Relaxed structures from a DFT study of these cases:
- a single Rh adatom on bare β-Si3N4(0001)
- a 2-atom Rh cluster on bare β-Si3N4(0001)
- a 3-atom Rh cluster on bare β-Si3N4(0001)
- a 4-atom Rh cluster on bare β-Si3N4(0001)
- a 5-atom Rh cluster on bare β-Si3N4(0001)
- a 6-atom Rh cluster on bare β-Si3N4(0001)

They can include metastable forms and reference structures, such as a clean host or a free molecule. Learned potentials proposed many of the starting structures, and made any amorphous part.

A slab (H18N60Rh5Si45, net moment 1 μB), relaxed in rev-vdW-DF2 with the first 60 atoms held:
128
Lattice="13.1581 0 0 -6.5791 11.3953 0 0 0 25.8" pbc="T T F"
H 10.907 0.976 2
H 6.859 1.36 2
H 1.971 1.461 2
H 4.328 4.775 2
H 0.28 5.159 2
H 8.55 5.26 2
H -2.251 8.573 2
H 6.859 8.957 2
H 1.971 9.058 2
H 4.547 1.866 2.36
H -0.658 2.726 2.36
H 9.269 3.005 2.36
H -2.032 5.664 2.36
H 5.922 6.525 2.36
H 2.69 6.803 2.36
H 4.547 9.463 2.36
H -0.657 10.323 2.36
H -3.889 10.601 2.36
N 8.772 0 3.197
Si 10.487 0.212 3.197
Si 7.731 1.379 3.197
Si 1.52 2.207 3.197
N -0.204 2.392 3.197
N 4.609 2.426 3.197
N 8.752 2.779 3.197
N 2.193 3.798 3.197
Si 3.908 4.011 3.197
Si 1.152 5.177 3.197
Si 8.099 6.006 3.197
N -1.97 6.225 3.197
N 6.376 6.19 3.197
N 2.173 6.577 3.197
N -4.386 7.597 3.197
Si -2.672 7.809 3.197
Si 7.731 8.975 3.197
Si 1.52 9.804 3.197
N -0.204 9.989 3.197
N 4.609 10.023 3.197
N -4.406 10.375 3.197
N 4.386 0 4.649
N 10.985 1.02 4.649
N 1.97 1.372 4.649
N 6.782 1.406 4.649
Si 5.059 1.591 4.649
Si -1.152 2.42 4.649
Si 9.251 3.586 4.649
N -2.193 3.798 4.649
N 4.406 4.818 4.649
N 0.203 5.205 4.649
N 8.549 5.171 4.649
Si -1.52 5.39 4.649
Si 5.427 6.218 4.649
Si 2.672 7.384 4.649
N 4.386 7.597 4.649
N -2.173 8.617 4.649
N 1.97 8.969 4.649
N 6.782 9.003 4.649
Si 5.059 9.188 4.649
Si -1.152 10.017 4.649
Si -3.908 11.183 4.649
Si 10.506 0.209 6.099
Si 7.745 1.41 6.117
Si 1.485 2.234 6.071
N -0.229 2.374 6.109
N 4.617 2.394 6.118
N 8.78 2.795 6.114
N 2.198 3.822 6.121
Si 3.923 3.991 6.111
Si 1.168 5.216 6.09
Si 8.076 5.985 6.112
N -1.908 6.209 6.14
N 6.358 6.202 6.114
N 2.164 6.635 6.133
N -4.372 7.578 6.142
Si -2.647 7.772 6.091
Si 7.735 8.953 6.083
Si 1.492 9.797 6.1
N -0.249 9.959 6.145
N 4.654 10.023 6.124
N -4.409 10.36 6.092
N 2.188 11.39 6.155
N 2.022 1.409 7.457
N 10.916 1.066 7.57
N 6.813 1.443 7.584
Si 5.093 1.567 7.581
Si 9.318 3.603 7.591
N -2.127 3.784 7.627
N 4.45 4.747 7.569
N 0.27 5.165 7.588
N 8.548 5.178 7.556
Si 5.403 6.212 7.598
N 4.384 7.61 7.607
N -2.248 8.585 7.603
N 6.819 8.939 7.578
N 1.977 9.031 7.604
Si -3.982 11.199 7.553
Si -1.062 2.393 7.694
Si -1.46 5.367 7.67
Si 2.664 7.408 7.675
Si 5.068 9.207 7.659
Si -1.159 9.951 7.685
N -2.221 11.366 7.682
Si 10.403 0.034 8.828
Si 1.454 5.165 8.826
Si -2.756 7.519 8.85
Si 7.94 8.994 8.86
Si 1.346 10.029 8.851
Si 1.578 2.144 9.004
N -0.071 2.345 9.047
N 4.553 2.296 9.118
N 8.84 2.815 9.055
Si 4.067 4.036 9.143
Si 8.025 5.81 9.119
N -1.988 6.117 9.114
N 6.343 6.209 9.055
N 2.276 6.55 9.088
N -0.259 10.025 9.115
N 4.584 10.017 9.063
N -4.426 10.425 9.075
Si 7.645 1.574 9.163
N 8.738 0.084 9.312
N 2.306 3.76 9.283
N 8.742 7.54 9.321
Rh 3.37 0.664 9.785
Rh 8.998 4.239 10.421
Rh 5.088 5.579 10.448
Rh 5.803 1.681 10.51
Rh 6.684 3.85 10.967

A slab (H18N60Rh6Si45, net moment 2 μB), relaxed in r2SCAN+rVV10 with the first 60 atoms held:
129
Lattice="13.1581 0 0 -6.5791 11.3953 0 0 0 25.8" pbc="T T F"
H 10.907 0.976 2
H 6.859 1.36 2
H 1.971 1.461 2
H 4.328 4.775 2
H 0.28 5.159 2
H 8.55 5.26 2
H -2.251 8.573 2
H 6.859 8.957 2
H 1.971 9.058 2
H 4.547 1.866 2.36
H -0.658 2.726 2.36
H 9.269 3.005 2.36
H -2.032 5.664 2.36
H 5.922 6.525 2.36
H 2.69 6.803 2.36
H 4.547 9.463 2.36
H -0.657 10.323 2.36
H -3.889 10.601 2.36
N 8.772 0 3.197
Si 10.487 0.212 3.197
Si 7.731 1.379 3.197
Si 1.52 2.207 3.197
N -0.204 2.392 3.197
N 4.609 2.426 3.197
N 8.752 2.779 3.197
N 2.193 3.798 3.197
Si 3.908 4.011 3.197
Si 1.152 5.177 3.197
Si 8.099 6.006 3.197
N -1.97 6.225 3.197
N 6.376 6.19 3.197
N 2.173 6.577 3.197
N -4.386 7.597 3.197
Si -2.672 7.809 3.197
Si 7.731 8.975 3.197
Si 1.52 9.804 3.197
N -0.204 9.989 3.197
N 4.609 10.023 3.197
N -4.406 10.375 3.197
N 4.386 0 4.649
N 10.985 1.02 4.649
N 1.97 1.372 4.649
N 6.782 1.406 4.649
Si 5.059 1.591 4.649
Si -1.152 2.42 4.649
Si 9.251 3.586 4.649
N -2.193 3.798 4.649
N 4.406 4.818 4.649
N 0.203 5.205 4.649
N 8.549 5.171 4.649
Si -1.52 5.39 4.649
Si 5.427 6.218 4.649
Si 2.672 7.384 4.649
N 4.386 7.597 4.649
N -2.173 8.617 4.649
N 1.97 8.969 4.649
N 6.782 9.003 4.649
Si 5.059 9.188 4.649
Si -1.152 10.017 4.649
Si -3.908 11.183 4.649
Si 10.472 0.199 6.08
Si 7.77 1.414 6.087
Si 1.502 2.215 6.092
N -0.22 2.356 6.111
N 4.631 2.429 6.081
N 8.776 2.814 6.113
N 2.182 3.813 6.115
Si 3.898 4.001 6.093
Si 1.15 5.205 6.085
Si 8.066 5.994 6.106
N -1.911 6.219 6.119
N 6.338 6.184 6.119
N 2.131 6.636 6.123
N 8.778 7.579 6.123
Si -2.661 7.776 6.072
Si 7.74 8.965 6.097
Si 1.495 9.796 6.084
N -0.235 9.928 6.119
N 4.615 10.02 6.096
N -4.394 10.373 6.091
N 2.172 11.381 6.109
N 10.822 1.092 7.503
N 2.086 1.412 7.493
N 6.849 1.417 7.534
Si 5.151 1.6 7.494
N 6.788 8.954 7.533
Si -3.878 11.207 7.522
N 4.438 0.006 7.58
Si -1.159 2.369 7.606
Si 9.303 3.634 7.598
N -2.136 3.802 7.63
N 4.359 4.769 7.559
N 0.232 5.101 7.577
N 8.546 5.205 7.556
Si 5.343 6.209 7.577
N 4.338 7.611 7.583
N -2.288 8.634 7.555
N 1.956 9.046 7.612
Si 5.063 9.179 7.577
Si -1.161 9.949 7.613
Si -1.498 5.404 7.659
Si 2.624 7.403 7.663
Si 1.432 5.126 8.782
Si -2.908 7.586 8.775
Si 1.339 10.096 8.81
Si 10.494 0.181 8.936
N -0.18 1.984 8.971
Si 1.526 2.013 9.044
N 4.638 2.353 8.991
N -2.06 6.234 9.014
N 6.26 6.171 9.027
N 2.216 6.513 9.033
Si 7.645 9.173 9.036
N 4.65 10.075 8.959
N -4.255 10.351 8.967
Si 7.7 1.578 9.083
N 8.844 2.851 9.053
Si 3.981 4 9.097
Si 7.953 5.908 9.065
N -0.28 10.106 9.068
N 8.762 0.1 9.287
N 2.208 3.683 9.273
N 8.609 7.615 9.274
Rh 6.184 11.376 9.659
Rh 4.617 0.46 9.848
Rh 6.082 2.598 10.31
Rh 2.11 0.289 10.431
Rh 8.222 4.113 10.463
Rh 5.445 5.12 10.462

A slab (H18N60Rh6Si45, net moment 2 μB), relaxed in r2SCAN+rVV10 with the first 60 atoms held:
129
Lattice="13.1581 0 0 -6.5791 11.3953 0 0 0 25.8" pbc="T T F"
H 10.907 0.976 2
H 6.859 1.36 2
H 1.971 1.461 2
H 4.328 4.775 2
H 0.28 5.159 2
H 8.55 5.26 2
H -2.251 8.573 2
H 6.859 8.957 2
H 1.971 9.058 2
H 4.547 1.866 2.36
H -0.658 2.726 2.36
H 9.269 3.005 2.36
H -2.032 5.664 2.36
H 5.922 6.525 2.36
H 2.69 6.803 2.36
H 4.547 9.463 2.36
H -0.657 10.323 2.36
H -3.889 10.601 2.36
N 8.772 0 3.197
Si 10.487 0.212 3.197
Si 7.731 1.379 3.197
Si 1.52 2.207 3.197
N -0.204 2.392 3.197
N 4.609 2.426 3.197
N 8.752 2.779 3.197
N 2.193 3.798 3.197
Si 3.908 4.011 3.197
Si 1.152 5.177 3.197
Si 8.099 6.006 3.197
N -1.97 6.225 3.197
N 6.376 6.19 3.197
N 2.173 6.577 3.197
N -4.386 7.597 3.197
Si -2.672 7.809 3.197
Si 7.731 8.975 3.197
Si 1.52 9.804 3.197
N -0.204 9.989 3.197
N 4.609 10.023 3.197
N -4.406 10.375 3.197
N 4.386 0 4.649
N 10.985 1.02 4.649
N 1.97 1.372 4.649
N 6.782 1.406 4.649
Si 5.059 1.591 4.649
Si -1.152 2.42 4.649
Si 9.251 3.586 4.649
N -2.193 3.798 4.649
N 4.406 4.818 4.649
N 0.203 5.205 4.649
N 8.549 5.171 4.649
Si -1.52 5.39 4.649
Si 5.427 6.218 4.649
Si 2.672 7.384 4.649
N 4.386 7.597 4.649
N -2.173 8.617 4.649
N 1.97 8.969 4.649
N 6.782 9.003 4.649
Si 5.059 9.188 4.649
Si -1.152 10.017 4.649
Si -3.908 11.183 4.649
N 8.751 0.001 6.127
Si 10.478 0.201 6.064
Si 7.733 1.415 6.112
Si 1.495 2.25 6.053
N -0.225 2.366 6.102
N 4.625 2.409 6.108
N 8.763 2.8 6.102
N 2.188 3.838 6.095
Si 3.912 3.993 6.104
Si 1.161 5.226 6.084
Si 8.063 5.995 6.094
N -1.91 6.206 6.128
N 6.338 6.179 6.121
N 2.156 6.651 6.135
N 8.784 7.573 6.108
Si -2.659 7.765 6.071
Si 7.744 8.954 6.093
Si 1.5 9.8 6.081
N -0.226 9.913 6.117
N 4.645 10.027 6.12
N -4.422 10.374 6.079
N 2.074 1.462 7.431
N 10.842 1.098 7.505
Si 5.066 1.503 7.54
N 8.577 5.198 7.521
Si -3.901 11.257 7.471
N -2.18 11.322 7.498
N 6.799 1.437 7.577
Si -1.104 2.366 7.637
Si 9.306 3.61 7.56
N -2.133 3.771 7.623
N 4.368 4.766 7.579
N 0.244 5.127 7.58
Si -1.486 5.36 7.649
Si 5.383 6.196 7.614
N -2.263 8.58 7.575
N 6.836 8.891 7.555
N 2.048 9.085 7.593
Si 5.125 9.209 7.628
Si -1.166 9.939 7.623
Si 2.663 7.429 7.674
N 4.394 7.631 7.663
Si 10.384 0.084 8.764
Si 1.452 5.195 8.786
Si -2.829 7.535 8.789
Si 1.321 10.05 8.799
N -0.146 2.078 9.005
Si 1.531 2.126 8.973
N 8.812 2.83 9.007
Si 8.047 5.915 9.036
N 6.348 6.05 9.028
N 2.177 6.606 9.045
N -0.267 10.007 9.044
N 4.854 10.233 9.009
N -4.453 10.556 8.96
Si 7.632 1.601 9.144
N 4.384 2.155 9.054
Si 4.032 3.925 9.103
N -2.098 6.111 9.058
Si 7.723 9.078 9.056
N 8.745 0.076 9.282
N 2.236 3.761 9.264
N 8.702 7.613 9.287
Rh -6.31 11.124 9.566
Rh 3.046 0.725 10.012
Rh 9.028 4.3 10.324
Rh 5.998 4.505 10.255
Rh 5.772 1.899 10.438
Rh 7.397 3.146 11.764

A slab (H18N60Rh6Si45, net moment 2 μB), relaxed in r2SCAN+rVV10 with the first 60 atoms held:
129
Lattice="13.1581 0 0 -6.5791 11.3953 0 0 0 25.8" pbc="T T F"
H 10.907 0.976 2
H 6.859 1.36 2
H 1.971 1.461 2
H 4.328 4.775 2
H 0.28 5.159 2
H 8.55 5.26 2
H -2.251 8.573 2
H 6.859 8.957 2
H 1.971 9.058 2
H 4.547 1.866 2.36
H -0.658 2.726 2.36
H 9.269 3.005 2.36
H -2.032 5.664 2.36
H 5.922 6.525 2.36
H 2.69 6.803 2.36
H 4.547 9.463 2.36
H -0.657 10.323 2.36
H -3.889 10.601 2.36
N 8.772 0 3.197
Si 10.487 0.212 3.197
Si 7.731 1.379 3.197
Si 1.52 2.207 3.197
N -0.204 2.392 3.197
N 4.609 2.426 3.197
N 8.752 2.779 3.197
N 2.193 3.798 3.197
Si 3.908 4.011 3.197
Si 1.152 5.177 3.197
Si 8.099 6.006 3.197
N -1.97 6.225 3.197
N 6.376 6.19 3.197
N 2.173 6.577 3.197
N -4.386 7.597 3.197
Si -2.672 7.809 3.197
Si 7.731 8.975 3.197
Si 1.52 9.804 3.197
N -0.204 9.989 3.197
N 4.609 10.023 3.197
N -4.406 10.375 3.197
N 4.386 0 4.649
N 10.985 1.02 4.649
N 1.97 1.372 4.649
N 6.782 1.406 4.649
Si 5.059 1.591 4.649
Si -1.152 2.42 4.649
Si 9.251 3.586 4.649
N -2.193 3.798 4.649
N 4.406 4.818 4.649
N 0.203 5.205 4.649
N 8.549 5.171 4.649
Si -1.52 5.39 4.649
Si 5.427 6.218 4.649
Si 2.672 7.384 4.649
N 4.386 7.597 4.649
N -2.173 8.617 4.649
N 1.97 8.969 4.649
N 6.782 9.003 4.649
Si 5.059 9.188 4.649
Si -1.152 10.017 4.649
Si -3.908 11.183 4.649
Si 10.478 0.216 6.095
Si 7.764 1.391 6.083
Si 1.518 2.237 6.08
N -0.199 2.386 6.091
N 4.638 2.412 6.103
N 8.789 2.773 6.087
N 2.229 3.826 6.121
Si 3.946 4.006 6.121
Si 1.17 5.195 6.07
Si 8.063 5.982 6.109
N -1.912 6.231 6.114
N 6.341 6.187 6.108
N 2.132 6.629 6.112
Si -2.666 7.786 6.087
Si 7.738 8.985 6.102
Si 1.49 9.796 6.084
N -0.249 9.941 6.13
N 4.589 10.021 6.066
N -4.407 10.388 6.109
N 2.178 11.379 6.116
N 8.761 7.581 6.159
N 10.918 1.066 7.516
N 2.049 1.443 7.494
N 6.845 1.388 7.533
Si 5.15 1.567 7.52
Si 9.328 3.584 7.549
N 0.255 5.073 7.544
N 8.516 5.117 7.527
N 6.712 8.934 7.528
Si 4.914 9.166 7.53
Si -1.151 2.41 7.571
N -2.137 3.818 7.553
N 4.474 4.758 7.623
Si -1.46 5.396 7.633
Si 5.394 6.242 7.592
N 4.314 7.568 7.562
N -2.297 8.622 7.587
N 1.988 9.039 7.582
Si -3.94 11.224 7.571
Si 2.598 7.389 7.653
Si -1.156 9.94 7.657
N -2.184 11.382 7.695
Si 1.422 5.142 8.775
Si -2.814 7.513 8.801
Si 1.396 10.081 8.807
N 6.472 6.513 8.917
N 4.562 10.013 8.929
Si 10.614 0.225 9.042
Si 1.525 2.087 9.042
N -0.186 2.313 9.005
N 4.689 2.357 9.024
N 8.923 2.77 8.998
N -1.907 6.203 9.026
N 2.187 6.533 9.031
Si 7.214 8.1 9.021
N -4.475 10.462 9.026
Si 7.734 1.538 9.065
Si 3.984 3.958 9.108
Si 8.013 5.689 9.092
N -0.219 10.059 9.06
N 2.237 3.717 9.247
Rh 6.703 10.315 9.201
N 8.801 0.091 9.278
N 8.749 7.368 9.335
Rh 4.63 0.582 9.966
Rh 12.369 0.996 10.334
Rh 6.183 2.681 10.301
Rh 2.118 0.382 10.386
Rh 8.375 3.955 10.458

A slab (H18N60Rh6Si45), relaxed in PBEsol with the first 60 atoms held:
129
Lattice="13.1581 0 0 -6.5791 11.3953 0 0 0 25.8" pbc="T T F"
H 10.907 0.976 2
H 6.859 1.36 2
H 1.971 1.461 2
H 4.328 4.775 2
H 0.28 5.159 2
H 8.55 5.26 2
H -2.251 8.573 2
H 6.859 8.957 2
H 1.971 9.058 2
H 4.547 1.866 2.36
H -0.658 2.726 2.36
H 9.269 3.005 2.36
H -2.032 5.664 2.36
H 5.922 6.525 2.36
H 2.69 6.803 2.36
H 4.547 9.463 2.36
H -0.657 10.323 2.36
H -3.889 10.601 2.36
N 8.772 0 3.197
Si 10.487 0.212 3.197
Si 7.731 1.379 3.197
Si 1.52 2.207 3.197
N -0.204 2.392 3.197
N 4.609 2.426 3.197
N 8.752 2.779 3.197
N 2.193 3.798 3.197
Si 3.908 4.011 3.197
Si 1.152 5.177 3.197
Si 8.099 6.006 3.197
N -1.97 6.225 3.197
N 6.376 6.19 3.197
N 2.173 6.577 3.197
N -4.386 7.597 3.197
Si -2.672 7.809 3.197
Si 7.731 8.975 3.197
Si 1.52 9.804 3.197
N -0.204 9.989 3.197
N 4.609 10.023 3.197
N -4.406 10.375 3.197
N 4.386 0 4.649
N 10.985 1.02 4.649
N 1.97 1.372 4.649
N 6.782 1.406 4.649
Si 5.059 1.591 4.649
Si -1.152 2.42 4.649
Si 9.251 3.586 4.649
N -2.193 3.798 4.649
N 4.406 4.818 4.649
N 0.203 5.205 4.649
N 8.549 5.171 4.649
Si -1.52 5.39 4.649
Si 5.427 6.218 4.649
Si 2.672 7.384 4.649
N 4.386 7.597 4.649
N -2.173 8.617 4.649
N 1.97 8.969 4.649
N 6.782 9.003 4.649
Si 5.059 9.188 4.649
Si -1.152 10.017 4.649
Si -3.908 11.183 4.649
Si 10.469 0.205 6.09
Si 7.768 1.412 6.092
Si 1.505 2.214 6.096
N -0.22 2.355 6.117
N 4.631 2.434 6.083
N 8.777 2.813 6.119
N 2.177 3.817 6.128
Si 3.895 4.01 6.101
Si 1.141 5.207 6.095
Si 8.07 5.986 6.116
N -1.913 6.217 6.124
N 6.34 6.181 6.126
N 2.129 6.636 6.128
N 8.781 7.574 6.136
Si -2.658 7.779 6.08
Si 7.739 8.958 6.103
Si 1.498 9.791 6.093
N -0.236 9.927 6.127
N 4.613 10.023 6.102
N -4.39 10.369 6.093
N 2.169 11.379 6.118
N 10.809 1.102 7.518
N 2.103 1.412 7.493
N 6.854 1.419 7.546
Si 5.156 1.621 7.506
N 6.782 8.934 7.537
Si -3.879 11.196 7.535
N 4.447 0.011 7.633
Si -1.149 2.363 7.62
Si 9.301 3.619 7.615
N 4.356 4.777 7.571
N 0.215 5.107 7.588
N 8.545 5.195 7.571
Si 5.348 6.212 7.588
N 4.34 7.613 7.594
N -2.291 8.642 7.563
N 1.97 9.04 7.62
Si 5.061 9.184 7.584
Si -1.144 9.94 7.638
N -2.135 3.796 7.654
Si -1.52 5.411 7.673
Si 2.628 7.391 7.672
Si 1.427 5.117 8.788
Si -2.943 7.6 8.783
Si 1.352 10.098 8.82
Si 10.517 0.2 8.973
N -0.172 1.944 8.988
N 4.618 2.382 9.003
N -2.1 6.235 9.031
N 4.687 10.083 8.986
N -4.235 10.314 8.969
Si 7.68 1.557 9.117
Si 1.545 1.994 9.06
N 8.835 2.85 9.093
Si 3.961 4.041 9.127
Si 7.961 5.9 9.091
N 6.252 6.164 9.061
N 2.238 6.496 9.054
Si 7.619 9.187 9.053
N -0.269 10.085 9.096
N 8.775 0.099 9.322
N 2.195 3.676 9.298
N 8.576 7.616 9.306
Rh 6.218 11.35 9.636
Rh 4.629 0.542 9.779
Rh 6.048 2.623 10.314
Rh 2.167 0.279 10.404
Rh 8.177 4.088 10.468
Rh 5.465 5.116 10.479

A slab (H18N60Rh6Si45), relaxed in rev-vdW-DF2 with the first 60 atoms held:
129
Lattice="13.1581 0 0 -6.5791 11.3953 0 0 0 25.8" pbc="T T F"
H 10.907 0.976 2
H 6.859 1.36 2
H 1.971 1.461 2
H 4.328 4.775 2
H 0.28 5.159 2
H 8.55 5.26 2
H -2.251 8.573 2
H 6.859 8.957 2
H 1.971 9.058 2
H 4.547 1.866 2.36
H -0.658 2.726 2.36
H 9.269 3.005 2.36
H -2.032 5.664 2.36
H 5.922 6.525 2.36
H 2.69 6.803 2.36
H 4.547 9.463 2.36
H -0.657 10.323 2.36
H -3.889 10.601 2.36
N 8.772 0 3.197
Si 10.487 0.212 3.197
Si 7.731 1.379 3.197
Si 1.52 2.207 3.197
N -0.204 2.392 3.197
N 4.609 2.426 3.197
N 8.752 2.779 3.197
N 2.193 3.798 3.197
Si 3.908 4.011 3.197
Si 1.152 5.177 3.197
Si 8.099 6.006 3.197
N -1.97 6.225 3.197
N 6.376 6.19 3.197
N 2.173 6.577 3.197
N -4.386 7.597 3.197
Si -2.672 7.809 3.197
Si 7.731 8.975 3.197
Si 1.52 9.804 3.197
N -0.204 9.989 3.197
N 4.609 10.023 3.197
N -4.406 10.375 3.197
N 4.386 0 4.649
N 10.985 1.02 4.649
N 1.97 1.372 4.649
N 6.782 1.406 4.649
Si 5.059 1.591 4.649
Si -1.152 2.42 4.649
Si 9.251 3.586 4.649
N -2.193 3.798 4.649
N 4.406 4.818 4.649
N 0.203 5.205 4.649
N 8.549 5.171 4.649
Si -1.52 5.39 4.649
Si 5.427 6.218 4.649
Si 2.672 7.384 4.649
N 4.386 7.597 4.649
N -2.173 8.617 4.649
N 1.97 8.969 4.649
N 6.782 9.003 4.649
Si 5.059 9.188 4.649
Si -1.152 10.017 4.649
Si -3.908 11.183 4.649
Si 10.469 0.205 6.092
Si 7.762 1.411 6.102
Si 1.506 2.206 6.107
N -0.221 2.35 6.123
N 4.631 2.429 6.092
N 8.773 2.814 6.122
N 2.182 3.809 6.131
Si 3.901 4.008 6.107
Si 1.148 5.203 6.096
Si 8.069 5.985 6.123
N -1.912 6.22 6.129
N 6.338 6.184 6.132
N 2.136 6.633 6.134
N 8.775 7.576 6.138
Si -2.662 7.782 6.086
Si 7.735 8.965 6.112
Si 1.495 9.79 6.098
N -0.239 9.928 6.133
N 4.622 10.024 6.107
N -4.392 10.373 6.102
N 2.168 11.38 6.118
N 10.802 1.104 7.519
N 2.087 1.404 7.523
Si 5.15 1.608 7.517
Si -3.868 11.194 7.547
N 4.445 0.011 7.627
N 6.849 1.418 7.564
Si -1.163 2.368 7.619
Si 9.3 3.618 7.62
N -2.136 3.804 7.649
N 4.357 4.781 7.58
N 0.225 5.102 7.592
N 8.543 5.194 7.583
Si 5.356 6.215 7.606
N 4.346 7.621 7.615
N -2.298 8.64 7.574
N 1.981 9.043 7.623
N 6.792 8.956 7.567
Si 5.064 9.197 7.6
Si -1.505 5.412 7.677
Si 2.629 7.397 7.681
Si -1.148 9.944 7.654
Si 1.407 5.126 8.822
Si -2.894 7.596 8.82
Si 1.344 10.065 8.848
Si 10.474 0.233 8.994
N -0.195 1.965 9.007
N 4.643 2.397 9.018
N 4.674 10.12 8.99
N -4.23 10.323 8.999
Si 7.675 1.568 9.136
Si 1.527 1.995 9.086
N 8.864 2.826 9.095
Si 3.958 4.052 9.141
Si 7.964 5.879 9.117
N -2.05 6.229 9.056
N 6.263 6.172 9.078
N 2.231 6.503 9.066
Si 7.665 9.149 9.073
N -0.271 10.042 9.108
N 8.743 0.089 9.334
N 2.185 3.676 9.311
N 8.614 7.598 9.322
Rh 12.709 0.021 9.715
Rh 4.472 0.627 9.937
Rh 6.066 2.666 10.361
Rh 2.038 0.229 10.486
Rh 8.252 4.084 10.511
Rh 5.394 5.172 10.521

A slab (H18N60Rh6Si45, net moment 2 μB), relaxed in PBEsol with the first 60 atoms held:
129
Lattice="13.1581 0 0 -6.5791 11.3953 0 0 0 25.8" pbc="T T F"
H 10.907 0.976 2
H 6.859 1.36 2
H 1.971 1.461 2
H 4.328 4.775 2
H 0.28 5.159 2
H 8.55 5.26 2
H -2.251 8.573 2
H 6.859 8.957 2
H 1.971 9.058 2
H 4.547 1.866 2.36
H -0.658 2.726 2.36
H 9.269 3.005 2.36
H -2.032 5.664 2.36
H 5.922 6.525 2.36
H 2.69 6.803 2.36
H 4.547 9.463 2.36
H -0.657 10.323 2.36
H -3.889 10.601 2.36
N 8.772 0 3.197
Si 10.487 0.212 3.197
Si 7.731 1.379 3.197
Si 1.52 2.207 3.197
N -0.204 2.392 3.197
N 4.609 2.426 3.197
N 8.752 2.779 3.197
N 2.193 3.798 3.197
Si 3.908 4.011 3.197
Si 1.152 5.177 3.197
Si 8.099 6.006 3.197
N -1.97 6.225 3.197
N 6.376 6.19 3.197
N 2.173 6.577 3.197
N -4.386 7.597 3.197
Si -2.672 7.809 3.197
Si 7.731 8.975 3.197
Si 1.52 9.804 3.197
N -0.204 9.989 3.197
N 4.609 10.023 3.197
N -4.406 10.375 3.197
N 4.386 0 4.649
N 10.985 1.02 4.649
N 1.97 1.372 4.649
N 6.782 1.406 4.649
Si 5.059 1.591 4.649
Si -1.152 2.42 4.649
Si 9.251 3.586 4.649
N -2.193 3.798 4.649
N 4.406 4.818 4.649
N 0.203 5.205 4.649
N 8.549 5.171 4.649
Si -1.52 5.39 4.649
Si 5.427 6.218 4.649
Si 2.672 7.384 4.649
N 4.386 7.597 4.649
N -2.173 8.617 4.649
N 1.97 8.969 4.649
N 6.782 9.003 4.649
Si 5.059 9.188 4.649
Si -1.152 10.017 4.649
Si -3.908 11.183 4.649
N 8.744 0.003 6.142
Si 10.471 0.206 6.07
Si 7.721 1.419 6.135
Si 1.499 2.258 6.05
N -0.222 2.365 6.104
N 4.63 2.41 6.112
N 8.762 2.8 6.103
N 2.186 3.847 6.098
Si 3.912 3.997 6.114
Si 1.157 5.234 6.095
Si 8.062 5.991 6.099
N -1.907 6.207 6.135
N 6.334 6.178 6.132
N 2.156 6.66 6.147
N 8.784 7.57 6.118
Si -2.659 7.766 6.078
Si 7.74 8.95 6.102
Si 1.505 9.797 6.091
N -0.224 9.899 6.124
N 4.645 10.03 6.127
N -4.427 10.372 6.08
N 2.084 1.475 7.428
N 10.829 1.115 7.506
Si 5.065 1.492 7.545
N 8.581 5.193 7.527
Si -3.901 11.263 7.468
N -2.177 11.303 7.491
N 6.8 1.446 7.622
Si -1.095 2.359 7.639
Si 9.319 3.604 7.559
N -2.118 3.767 7.622
N 4.352 4.769 7.597
N 0.242 5.13 7.597
Si 5.382 6.189 7.632
N -2.265 8.57 7.594
N 6.837 8.885 7.573
N 2.071 9.095 7.609
Si 5.127 9.228 7.643
Si -1.156 9.925 7.636
Si -1.493 5.363 7.66
Si 2.669 7.428 7.693
N 4.404 7.638 7.693
Si 10.382 0.101 8.779
Si 1.468 5.193 8.798
Si -2.861 7.521 8.797
Si 1.325 10.068 8.809
N -0.146 2.029 9.02
Si 1.546 2.12 8.986
N 4.301 2.12 9.03
N 8.857 2.797 9.003
N 4.915 10.281 9.028
N -4.473 10.578 8.971
Si 4.049 3.919 9.135
Si 8.05 5.897 9.055
N 6.337 5.973 9.058
N -2.142 6.081 9.086
N 2.187 6.612 9.078
Si 7.695 9.085 9.095
N -0.268 9.998 9.069
Si 7.614 1.62 9.237
N 8.749 0.08 9.332
N 2.234 3.758 9.303
N 8.674 7.61 9.32
Rh -6.278 11.195 9.536
Rh 3.061 0.689 9.968
Rh 6.128 4.365 10.222
Rh 9.013 4.252 10.301
Rh 5.615 1.865 10.443
Rh 7.539 2.809 11.604
